Relaxed structures from a DFT study of the etch step (*O)3Si(OH) + HF(g) → (*O)2SiF(OH) + *OH (HF breaking the Si-O back bond, with a neighbouring group of the surface as the proton's relay) on α-cristobalite SiO2(101) with 4.9 single silanols per nm²

They can include metastable forms and reference structures, such as a clean host or a free molecule. Learned potentials proposed many of the starting structures, and made any amorphous part.

A slab (FH17O64Si32), relaxed in r2SCAN+rVV10 with the first 40 atoms held:
114
Lattice="12.8567 0 0 -2.0524 12.6918 0 0 0 22.5" pbc="T T F"
H 7.08 2.814 6
H 3.353 5.987 6
H -0.375 9.16 6
H 8.755 12.333 6
H 1.73 0.184 6.474
H 10.859 3.357 6.474
H 7.132 6.53 6.474
H 3.405 9.703 6.474
O 5.86 1.102 7.332
O 2.133 4.275 7.332
O 11.262 7.448 7.332
O 7.535 10.621 7.332
Si 6.589 2.542 7.355
Si 2.862 5.715 7.355
Si -0.866 8.888 7.355
Si 8.264 12.061 7.355
Si 2.254 0.295 7.843
O 9.267 0.518 7.774
Si 11.383 3.467 7.843
O 5.539 3.691 7.774
Si 7.656 6.64 7.843
O 1.812 6.864 7.774
Si 3.929 9.813 7.843
O 10.941 10.037 7.774
O 0 2.816 7.898
O 9.129 5.989 7.898
O 5.402 9.162 7.898
O 1.675 12.335 7.898
Si 5.232 0.017 8.345
O 2.383 1.84 8.29
Si 1.505 3.19 8.345
O 11.512 5.013 8.29
Si 10.634 6.363 8.345
O 7.785 8.186 8.29
Si 6.907 9.536 8.345
O 4.058 11.358 8.29
O 7.806 2.577 8.414
O 4.078 5.75 8.414
O 0.351 8.923 8.414
O 9.481 12.096 8.414
Si 1.644 8.063 8.848
Si 10.783 11.239 8.85
Si 9.107 1.721 8.854
O 10.408 2.676 8.862
Si 5.377 4.892 8.857
O 6.679 5.849 8.863
O 2.954 9.012 8.867
O -0.773 12.195 8.864
O 5.271 0.651 9.829
O 1.541 3.839 9.818
O 10.658 7.017 9.82
O 6.906 10.137 9.843
O 1.371 7.479 10.326
O 8.935 1.158 10.359
O 5.197 4.322 10.358
O 10.607 10.666 10.352
O 0.118 2.141 11.213
O 9.223 5.334 11.218
O 1.836 11.633 11.249
Si 4.629 0.381 11.281
Si 0.885 3.566 11.26
Si 10.016 6.743 11.266
Si 6.29 9.932 11.319
O 5.524 8.517 11.417
O 3.583 1.564 11.624
O -0.153 4.75 11.611
O 8.995 7.939 11.648
O 5.299 11.155 11.661
Si 1.935 7.63 11.834
Si 9.433 1.372 11.888
Si 5.675 4.514 11.897
O 3.399 6.965 11.895
Si -1.72 10.873 11.87
O 10.905 0.754 12.121
O 7.159 3.916 12.118
O -0.253 10.251 12.088
O 2.1 9.185 12.24
O 9.549 2.938 12.272
O 5.773 6.069 12.314
O -1.622 12.433 12.263
O 5.785 0.424 12.412
Si 12.454 1.119 12.364
O 2.05 3.582 12.38
Si 8.699 4.306 12.366
O 11.182 6.758 12.384
Si 4.866 7.408 12.41
O 7.511 9.991 12.39
Si 1.301 10.579 12.366
Si 8.822 9.119 12.73
O 8.392 0.6 12.85
Si 3.361 2.71 12.751
O 4.644 3.687 12.832
Si -0.367 5.879 12.753
O 0.919 6.855 12.83
O 10.105 10.078 12.834
Si 5.07 12.292 12.798
O -0.177 1.816 13.82
O 8.91 5.028 13.816
O 1.508 11.233 13.842
O 4.704 7.943 13.914
H 0.726 1.77 14.166
O 2.986 2.018 14.177
H 9.806 4.974 14.177
O -0.736 5.171 14.171
O 8.525 8.455 14.215
H 2.386 11.134 14.231
O 4.757 11.63 14.243
H -0.368 4.297 14.341
H 8.633 7.498 14.305
H 3.428 1.194 14.405
H 5.36 8.467 14.393
H 5.417 11.055 14.652
H 7.334 9.097 14.929
F 6.51 9.499 15.256

A slab (FH17O64Si32), relaxed in r2SCAN+rVV10 with the first 40 atoms held:
114
Lattice="12.8567 0 0 -2.0524 12.6918 0 0 0 22.5" pbc="T T F"
H 7.08 2.814 6
H 3.353 5.987 6
H -0.375 9.16 6
H 8.755 12.333 6
H 1.73 0.184 6.474
H 10.859 3.357 6.474
H 7.132 6.53 6.474
H 3.405 9.703 6.474
O 5.86 1.102 7.332
O 2.133 4.275 7.332
O 11.262 7.448 7.332
O 7.535 10.621 7.332
Si 6.589 2.542 7.355
Si 2.862 5.715 7.355
Si -0.866 8.888 7.355
Si 8.264 12.061 7.355
Si 2.254 0.295 7.843
O 9.267 0.518 7.774
Si 11.383 3.467 7.843
O 5.539 3.691 7.774
Si 7.656 6.64 7.843
O 1.812 6.864 7.774
Si 3.929 9.813 7.843
O 10.941 10.037 7.774
O 0 2.816 7.898
O 9.129 5.989 7.898
O 5.402 9.162 7.898
O 1.675 12.335 7.898
Si 5.232 0.017 8.345
O 2.383 1.84 8.29
Si 1.505 3.19 8.345
O 11.512 5.013 8.29
Si 10.634 6.363 8.345
O 7.785 8.186 8.29
Si 6.907 9.536 8.345
O 4.058 11.358 8.29
O 7.806 2.577 8.414
O 4.078 5.75 8.414
O 0.351 8.923 8.414
O 9.481 12.096 8.414
Si 1.65 8.061 8.846
Si 9.106 1.72 8.855
O 10.407 2.676 8.864
Si 5.377 4.892 8.855
O 6.679 5.848 8.862
O 2.948 9.023 8.864
Si 10.784 11.238 8.857
O -0.774 12.197 8.862
O 5.2 0.668 9.827
O 1.508 3.866 9.801
O 10.65 7.013 9.82
O 6.934 10.18 9.821
O 1.462 7.434 10.322
O 8.926 1.152 10.359
O 5.191 4.321 10.356
O 10.637 10.668 10.365
O 0.085 2.214 11.25
Si 0.839 3.648 11.245
O 5.429 8.564 11.24
Si 4.554 0.483 11.293
O 9.176 5.382 11.25
Si 9.968 6.795 11.261
Si 6.241 9.964 11.256
O 1.696 11.765 11.32
O -0.202 4.841 11.567
O 8.961 8.018 11.578
O 5.244 11.198 11.557
O 3.558 1.692 11.677
Si 9.397 1.382 11.895
Si 5.661 4.563 11.891
Si 1.93 7.679 11.851
Si 11.064 10.91 11.913
O 3.401 7.091 12.138
O 2.047 9.266 12.121
O 10.874 0.796 12.158
O 7.126 3.948 12.155
O 5.797 6.138 12.223
O 9.497 2.952 12.254
O 2.022 3.742 12.334
O -0.327 10.308 12.253
O -1.674 12.479 12.258
O 5.752 0.488 12.38
Si 12.423 1.178 12.393
Si 8.672 4.332 12.387
O 11.124 6.826 12.394
Si 4.943 7.498 12.369
O 7.39 9.98 12.396
Si 1.24 10.629 12.377
Si -0.414 5.951 12.732
Si 8.722 9.125 12.739
Si 5.011 12.304 12.719
O 8.347 0.586 12.842
Si 3.301 2.859 12.786
O 0.865 6.941 12.817
O 9.984 10.134 12.835
O 4.604 3.817 12.859
O -0.194 1.86 13.848
O 8.91 5.008 13.849
O 5.165 8.168 13.837
O 1.65 11.13 13.893
O -0.762 5.226 14.146
H 2.613 11.14 14.061
O 4.611 11.541 14.108
H 0.726 1.89 14.158
O 2.817 2.282 14.209
H 9.813 4.956 14.191
H 6.063 8.111 14.189
O 8.377 8.392 14.15
H -0.339 4.384 14.345
H 8.786 7.54 14.331
H 5.092 10.739 14.34
H 3.172 1.536 14.723
H 1.17 12.105 14.982
F 3.092 0.11 15.634

A slab (FH17O64Si32), relaxed in r2SCAN+rVV10 with the first 40 atoms held:
114
Lattice="12.8567 0 0 -2.0524 12.6918 0 0 0 22.5" pbc="T T F"
H 7.08 2.814 6
H 3.353 5.987 6
H -0.375 9.16 6
H 8.755 12.333 6
H 1.73 0.184 6.474
H 10.859 3.357 6.474
H 7.132 6.53 6.474
H 3.405 9.703 6.474
O 5.86 1.102 7.332
O 2.133 4.275 7.332
O 11.262 7.448 7.332
O 7.535 10.621 7.332
Si 6.589 2.542 7.355
Si 2.862 5.715 7.355
Si -0.866 8.888 7.355
Si 8.264 12.061 7.355
Si 2.254 0.295 7.843
O 9.267 0.518 7.774
Si 11.383 3.467 7.843
O 5.539 3.691 7.774
Si 7.656 6.64 7.843
O 1.812 6.864 7.774
Si 3.929 9.813 7.843
O 10.941 10.037 7.774
O 0 2.816 7.898
O 9.129 5.989 7.898
O 5.402 9.162 7.898
O 1.675 12.335 7.898
Si 5.232 0.017 8.345
O 2.383 1.84 8.29
Si 1.505 3.19 8.345
O 11.512 5.013 8.29
Si 10.634 6.363 8.345
O 7.785 8.186 8.29
Si 6.907 9.536 8.345
O 4.058 11.358 8.29
O 7.806 2.577 8.414
O 4.078 5.75 8.414
O 0.351 8.923 8.414
O 9.481 12.096 8.414
Si 9.103 1.717 8.848
Si 5.382 4.895 8.844
O 10.406 2.669 8.865
O 6.679 5.852 8.86
Si 1.65 8.066 8.86
O 2.952 9.021 8.859
Si 10.777 11.239 8.851
O -0.773 12.19 8.863
O 5.283 0.631 9.838
O 1.529 3.82 9.833
O 10.645 7.029 9.814
O 6.958 10.155 9.825
O 8.879 1.112 10.341
O 5.233 4.287 10.332
O 1.46 7.521 10.368
O 10.539 10.698 10.35
H 5.393 12.025 10.861
O -0.009 2.23 11.248
Si 4.581 0.502 11.285
Si 0.833 3.612 11.271
O 9.04 5.544 11.255
Si 9.942 6.888 11.254
Si 6.229 10.027 11.263
O 5.419 8.633 11.362
O 5.19 11.259 11.41
O 1.748 11.788 11.372
O 3.537 1.733 11.482
O -0.148 4.857 11.578
O 9 8.154 11.566
Si 9.381 1.497 11.843
Si 5.672 4.588 11.858
Si 1.913 7.749 11.914
Si 11.047 10.931 11.87
O 9.58 3.093 11.97
O -0.344 10.297 12.031
O 10.803 0.806 12.142
O 5.777 6.16 12.146
O 7.126 3.958 12.219
O 3.378 7.123 12.16
O -1.689 12.505 12.238
Si 8.687 4.391 12.332
O 2.004 9.31 12.302
O 5.7 0.682 12.418
Si 12.357 1.169 12.375
O 1.963 3.57 12.438
O 11.103 6.819 12.379
Si 4.923 7.512 12.424
O 7.388 10.088 12.391
Si 1.179 10.687 12.425
Si 3.358 2.793 12.699
Si -0.422 5.968 12.727
Si 8.711 9.236 12.743
O 4.591 3.836 12.801
O 0.842 6.963 12.845
O 8.29 0.974 12.897
O 9.997 10.212 12.866
Si 6.837 0.739 13.548
O -0.298 1.837 13.849
O 8.98 4.89 13.848
O 5.11 8.007 13.946
O 1.302 11.249 13.937
O 3.236 1.991 14.118
H 9.909 4.917 14.123
O -0.805 5.224 14.128
O 8.352 8.494 14.144
H 1.135 12.182 14.097
H 5.993 8.254 14.244
H 0.522 1.641 14.311
H -0.357 4.396 14.333
H 6.633 2.804 14.359
H 8.898 7.762 14.439
F 4.79 12.095 14.367
O 6.442 1.897 14.618
H 4.044 1.988 14.648

A slab (FH17O64Si32), relaxed in r2SCAN+rVV10 with the first 40 atoms held:
114
Lattice="12.8567 0 0 -2.0524 12.6918 0 0 0 22.5" pbc="T T F"
H 7.08 2.814 6
H 3.353 5.987 6
H -0.375 9.16 6
H 8.755 12.333 6
H 1.73 0.184 6.474
H 10.859 3.357 6.474
H 7.132 6.53 6.474
H 3.405 9.703 6.474
O 5.86 1.102 7.332
O 2.133 4.275 7.332
O 11.262 7.448 7.332
O 7.535 10.621 7.332
Si 6.589 2.542 7.355
Si 2.862 5.715 7.355
Si -0.866 8.888 7.355
Si 8.264 12.061 7.355
Si 2.254 0.295 7.843
O 9.267 0.518 7.774
Si 11.383 3.467 7.843
O 5.539 3.691 7.774
Si 7.656 6.64 7.843
O 1.812 6.864 7.774
Si 3.929 9.813 7.843
O 10.941 10.037 7.774
O 0 2.816 7.898
O 9.129 5.989 7.898
O 5.402 9.162 7.898
O 1.675 12.335 7.898
Si 5.232 0.017 8.345
O 2.383 1.84 8.29
Si 1.505 3.19 8.345
O 11.512 5.013 8.29
Si 10.634 6.363 8.345
O 7.785 8.186 8.29
Si 6.907 9.536 8.345
O 4.058 11.358 8.29
O 7.806 2.577 8.414
O 4.078 5.75 8.414
O 0.351 8.923 8.414
O 9.481 12.096 8.414
Si 5.381 4.894 8.847
Si 9.104 1.717 8.85
O 10.405 2.672 8.864
O 6.678 5.851 8.86
Si 1.65 8.065 8.852
O 2.951 9.022 8.861
Si 10.781 11.238 8.853
O -0.774 12.194 8.861
O 5.254 0.644 9.837
O 1.517 3.856 9.812
O 10.636 7.025 9.816
O 6.952 10.158 9.825
O 8.902 1.11 10.346
O 5.225 4.295 10.339
O 1.456 7.484 10.345
O 10.595 10.679 10.355
H 5.373 12.028 10.877
O -0.019 2.286 11.241
Si 0.807 3.677 11.244
Si 4.551 0.538 11.289
O 9.014 5.573 11.278
Si 9.924 6.912 11.255
Si 6.212 10.026 11.257
O 5.408 8.628 11.351
O 5.158 11.247 11.399
O 1.729 11.816 11.383
O 3.508 1.764 11.507
O -0.186 4.916 11.535
O 8.995 8.193 11.547
Si 9.382 1.511 11.853
Si 5.656 4.587 11.871
Si 1.911 7.738 11.881
Si 11.056 10.967 11.883
O 9.554 3.111 11.968
O 10.813 0.862 12.196
O 7.11 3.963 12.233
O 5.769 6.161 12.165
O 3.369 7.11 12.155
O 2.029 9.313 12.198
O -0.338 10.356 12.159
O -1.696 12.55 12.179
Si 8.667 4.407 12.346
O 5.685 0.725 12.411
Si 12.377 1.22 12.377
O 1.953 3.693 12.388
O 11.079 6.858 12.39
Si 4.911 7.511 12.418
O 7.363 10.1 12.391
Si 1.218 10.688 12.431
Si 3.296 2.848 12.701
Si -0.442 6.003 12.712
Si 8.704 9.268 12.732
O 4.58 3.833 12.817
O 0.825 7 12.832
O 8.283 0.953 12.884
O 9.976 10.26 12.857
Si 6.828 0.746 13.536
O -0.203 1.866 13.846
O 8.969 4.893 13.863
O 5.082 8.039 13.935
O 1.429 11.228 13.946
O 2.983 2.135 14.127
H 9.899 4.921 14.133
O -0.802 5.239 14.107
O 8.358 8.516 14.131
H 0.698 1.776 14.185
H 5.97 8.256 14.24
H -0.343 4.416 14.306
F 4.737 12.073 14.321
H 6.528 2.785 14.385
H 8.942 7.82 14.444
H 2.229 10.953 14.403
H 3.692 1.666 14.576
O 6.471 1.864 14.651

A slab (FH17O64Si32), relaxed in r2SCAN+rVV10 with the first 40 atoms held:
114
Lattice="12.8567 0 0 -2.0524 12.6918 0 0 0 22.5" pbc="T T F"
H 7.08 2.814 6
H 3.353 5.987 6
H -0.375 9.16 6
H 8.755 12.333 6
H 1.73 0.184 6.474
H 10.859 3.357 6.474
H 7.132 6.53 6.474
H 3.405 9.703 6.474
O 5.86 1.102 7.332
O 2.133 4.275 7.332
O 11.262 7.448 7.332
O 7.535 10.621 7.332
Si 6.589 2.542 7.355
Si 2.862 5.715 7.355
Si -0.866 8.888 7.355
Si 8.264 12.061 7.355
Si 2.254 0.295 7.843
O 9.267 0.518 7.774
Si 11.383 3.467 7.843
O 5.539 3.691 7.774
Si 7.656 6.64 7.843
O 1.812 6.864 7.774
Si 3.929 9.813 7.843
O 10.941 10.037 7.774
O 0 2.816 7.898
O 9.129 5.989 7.898
O 5.402 9.162 7.898
O 1.675 12.335 7.898
Si 5.232 0.017 8.345
O 2.383 1.84 8.29
Si 1.505 3.19 8.345
O 11.512 5.013 8.29
Si 10.634 6.363 8.345
O 7.785 8.186 8.29
Si 6.907 9.536 8.345
O 4.058 11.358 8.29
O 7.806 2.577 8.414
O 4.078 5.75 8.414
O 0.351 8.923 8.414
O 9.481 12.096 8.414
Si 9.106 1.718 8.852
O 10.407 2.677 8.86
Si 5.378 4.891 8.854
O 6.681 5.843 8.863
Si 1.65 8.067 8.854
O 2.955 9.017 8.865
Si 10.777 11.239 8.85
O -0.772 12.189 8.865
O 5.27 0.645 9.829
O 1.536 3.837 9.82
O 10.671 7.014 9.819
O 6.888 10.171 9.828
O 10.557 10.675 10.347
O 8.936 1.147 10.352
O 5.188 4.31 10.357
O 1.44 7.522 10.362
O 0.091 2.165 11.237
O 9.114 5.442 11.224
O 5.677 8.302 11.243
Si 4.604 0.423 11.27
Si 0.869 3.584 11.26
Si 9.985 6.808 11.257
Si 6.253 9.826 11.27
O 1.828 11.67 11.321
O 3.487 1.576 11.514
O -0.155 4.782 11.594
O 9.018 8.049 11.587
O 5.053 10.868 11.584
Si 9.428 1.445 11.864
Si 5.671 4.44 11.896
Si 1.937 7.686 11.895
Si 11.061 10.883 11.87
O -0.321 10.246 12.038
O 9.624 3.033 12.117
O 7.163 3.852 12.117
O 3.421 7.086 12.06
O 10.867 0.779 12.161
Si 8.696 4.333 12.33
O -1.657 12.446 12.255
O 5.714 0.611 12.415
Si 12.423 1.133 12.381
O 2.044 3.61 12.381
O 5.729 5.962 12.399
O 11.146 6.765 12.386
Si 4.973 7.388 12.386
O 2.023 9.236 12.362
O 7.421 9.98 12.383
Si 1.207 10.626 12.386
H 4.677 10.772 12.467
Si 3.314 2.662 12.702
Si -0.391 5.899 12.743
O 4.664 3.562 12.828
O 0.895 6.876 12.838
Si 8.747 9.14 12.755
O 8.34 0.836 12.875
O 10.024 10.134 12.858
Si 6.882 0.655 13.516
O -0.186 1.821 13.839
O 8.898 4.961 13.819
O 5.073 8.13 13.823
O 1.363 11.381 13.83
O 2.953 1.915 14.104
H 3.309 1.029 14.242
H 0.723 1.77 14.167
H 9.796 4.911 14.174
O -0.747 5.173 14.157
H 5.953 8.288 14.185
O 8.409 8.402 14.163
F 4.834 11.941 14.249
H -0.383 4.294 14.311
H 8.786 7.532 14.326
H 6.108 2.559 14.365
O 6.547 1.751 14.648
H 1.397 10.84 14.622

A slab (FH17O64Si32), relaxed in r2SCAN+rVV10 with the first 40 atoms held:
114
Lattice="12.8567 0 0 -2.0524 12.6918 0 0 0 22.5" pbc="T T F"
H 7.08 2.814 6
H 3.353 5.987 6
H -0.375 9.16 6
H 8.755 12.333 6
H 1.73 0.184 6.474
H 10.859 3.357 6.474
H 7.132 6.53 6.474
H 3.405 9.703 6.474
O 5.86 1.102 7.332
O 2.133 4.275 7.332
O 11.262 7.448 7.332
O 7.535 10.621 7.332
Si 6.589 2.542 7.355
Si 2.862 5.715 7.355
Si -0.866 8.888 7.355
Si 8.264 12.061 7.355
Si 2.254 0.295 7.843
O 9.267 0.518 7.774
Si 11.383 3.467 7.843
O 5.539 3.691 7.774
Si 7.656 6.64 7.843
O 1.812 6.864 7.774
Si 3.929 9.813 7.843
O 10.941 10.037 7.774
O 0 2.816 7.898
O 9.129 5.989 7.898
O 5.402 9.162 7.898
O 1.675 12.335 7.898
Si 5.232 0.017 8.345
O 2.383 1.84 8.29
Si 1.505 3.19 8.345
O 11.512 5.013 8.29
Si 10.634 6.363 8.345
O 7.785 8.186 8.29
Si 6.907 9.536 8.345
O 4.058 11.358 8.29
O 7.806 2.577 8.414
O 4.078 5.75 8.414
O 0.351 8.923 8.414
O 9.481 12.096 8.414
Si 5.379 4.894 8.848
Si 10.779 11.238 8.849
Si 9.105 1.716 8.85
O 10.406 2.671 8.864
O 6.679 5.849 8.862
Si 1.649 8.066 8.853
O 2.952 9.021 8.862
O -0.772 12.191 8.862
O 5.266 0.627 9.844
O 1.533 3.852 9.814
O 10.628 7.022 9.818
O 6.975 10.15 9.826
O 8.905 1.104 10.344
O 5.205 4.311 10.343
O 10.57 10.675 10.343
O 1.446 7.509 10.355
H 5.407 12.002 10.874
O 0.026 2.244 11.224
Si 0.836 3.644 11.248
Si 4.594 0.504 11.309
O 9.058 5.546 11.31
Si 9.95 6.897 11.276
O 5.416 8.617 11.341
Si 6.25 10.004 11.261
O 5.2 11.228 11.411
O 1.784 11.775 11.407
O 3.543 1.718 11.539
O -0.166 4.87 11.554
O 9.007 8.165 11.585
Si 9.414 1.486 11.847
Si 5.669 4.56 11.873
Si 1.919 7.716 11.891
Si 11.068 10.936 11.861
O 9.583 3.084 11.982
O 3.39 7.092 12.11
O -0.327 10.285 12.064
O 10.849 0.824 12.153
O 7.125 3.917 12.165
O 5.785 6.13 12.214
O -1.65 12.513 12.179
Si 8.673 4.37 12.349
O 2.031 9.278 12.293
O 5.738 0.685 12.42
Si 12.41 1.18 12.358
O 1.982 3.65 12.393
O 11.132 6.845 12.378
Si 4.931 7.487 12.394
O 7.384 10.048 12.409
Si 1.204 10.661 12.423
Si 3.325 2.813 12.721
Si -0.418 5.963 12.726
O 4.603 3.804 12.826
O 0.865 6.944 12.846
Si 8.744 9.242 12.778
O 8.335 0.915 12.892
O 10.007 10.249 12.86
Si 6.887 0.653 13.539
O -0.194 1.834 13.829
O 8.868 4.814 13.891
O 5.225 7.988 13.915
O 1.37 11.308 13.904
O -0.778 5.212 14.124
H 0.702 1.75 14.181
O 3.015 2.11 14.153
H 9.759 5.03 14.195
O 8.602 8.536 14.223
H 4.946 8.873 14.165
H -0.395 4.343 14.283
F 4.833 11.943 14.261
H 7.76 8.115 14.423
H 6.681 2.647 14.53
H 3.722 1.619 14.583
O 6.528 1.715 14.707
H 1.183 10.759 14.668

A slab (FH17O64Si32), relaxed in r2SCAN+rVV10 with the first 40 atoms held:
114
Lattice="12.8567 0 0 -2.0524 12.6918 0 0 0 22.5" pbc="T T F"
H 7.08 2.814 6
H 3.353 5.987 6
H -0.375 9.16 6
H 8.755 12.333 6
H 1.73 0.184 6.474
H 10.859 3.357 6.474
H 7.132 6.53 6.474
H 3.405 9.703 6.474
O 5.86 1.102 7.332
O 2.133 4.275 7.332
O 11.262 7.448 7.332
O 7.535 10.621 7.332
Si 6.589 2.542 7.355
Si 2.862 5.715 7.355
Si -0.866 8.888 7.355
Si 8.264 12.061 7.355
Si 2.254 0.294 7.843
O 9.266 0.518 7.774
Si 11.383 3.467 7.843
O 5.539 3.691 7.774
Si 7.656 6.64 7.843
O 1.812 6.864 7.774
Si 3.929 9.813 7.843
O 10.942 10.037 7.774
O 0 2.816 7.898
O 9.129 5.989 7.898
O 5.402 9.162 7.898
O 1.675 12.335 7.898
Si 5.232 0.017 8.345
O 2.383 1.84 8.29
Si 1.505 3.19 8.345
O 11.512 5.013 8.29
Si 10.634 6.363 8.345
O 7.785 8.186 8.29
Si 6.907 9.536 8.345
O 4.058 11.358 8.29
O 7.806 2.577 8.414
O 4.078 5.75 8.414
O 0.351 8.923 8.414
O 9.48 12.096 8.414
Si 10.777 11.239 8.85
Si 9.106 1.717 8.853
O 10.406 2.676 8.861
Si 5.378 4.891 8.854
O 6.681 5.843 8.864
Si 1.65 8.067 8.854
O 2.955 9.017 8.865
O -0.772 12.189 8.865
O 5.267 0.647 9.828
O 1.537 3.838 9.82
O 10.668 7.014 9.819
O 6.891 10.172 9.828
O 10.56 10.673 10.346
O 8.937 1.143 10.352
O 5.192 4.311 10.357
O 1.44 7.519 10.36
O 0.092 2.17 11.239
O 9.116 5.446 11.233
O 5.678 8.31 11.248
Si 4.607 0.429 11.274
Si 0.87 3.588 11.26
Si 9.986 6.812 11.261
Si 6.256 9.833 11.27
O 1.832 11.676 11.33
O 3.489 1.581 11.522
O -0.154 4.787 11.594
O 9.02 8.053 11.593
O 5.056 10.877 11.578
Si 9.433 1.443 11.862
Si 5.676 4.443 11.895
Si 1.942 7.684 11.891
Si 11.068 10.885 11.867
O -0.314 10.246 12.036
O 9.629 3.031 12.108
O 7.166 3.85 12.12
O 3.426 7.08 12.053
O 10.872 0.776 12.155
O -1.648 12.448 12.247
Si 8.701 4.33 12.333
O 5.722 0.62 12.413
Si 12.427 1.133 12.379
O 2.045 3.616 12.381
O 5.738 5.967 12.394
O 11.15 6.771 12.387
Si 4.975 7.389 12.385
O 2.033 9.234 12.352
O 7.425 9.989 12.382
Si 1.214 10.624 12.389
H 4.664 10.771 12.453
Si 3.317 2.672 12.706
Si -0.388 5.904 12.743
O 4.666 3.572 12.829
O 0.9 6.879 12.838
Si 8.751 9.15 12.756
O 8.347 0.836 12.877
O 10.03 10.139 12.857
Si 6.889 0.654 13.516
O -0.184 1.814 13.84
O 8.904 4.942 13.827
O 5.064 8.126 13.826
O 1.371 11.361 13.839
O 2.952 1.936 14.113
H 0.725 1.762 14.169
H 9.804 4.9 14.176
O -0.745 5.182 14.158
H 5.941 8.292 14.191
O 8.409 8.422 14.169
F 4.833 11.939 14.245
H 3.34 1.07 14.281
H -0.365 4.312 14.325
H 6.144 2.569 14.371
H 8.817 7.572 14.359
H 1.429 10.809 14.622
O 6.552 1.745 14.653
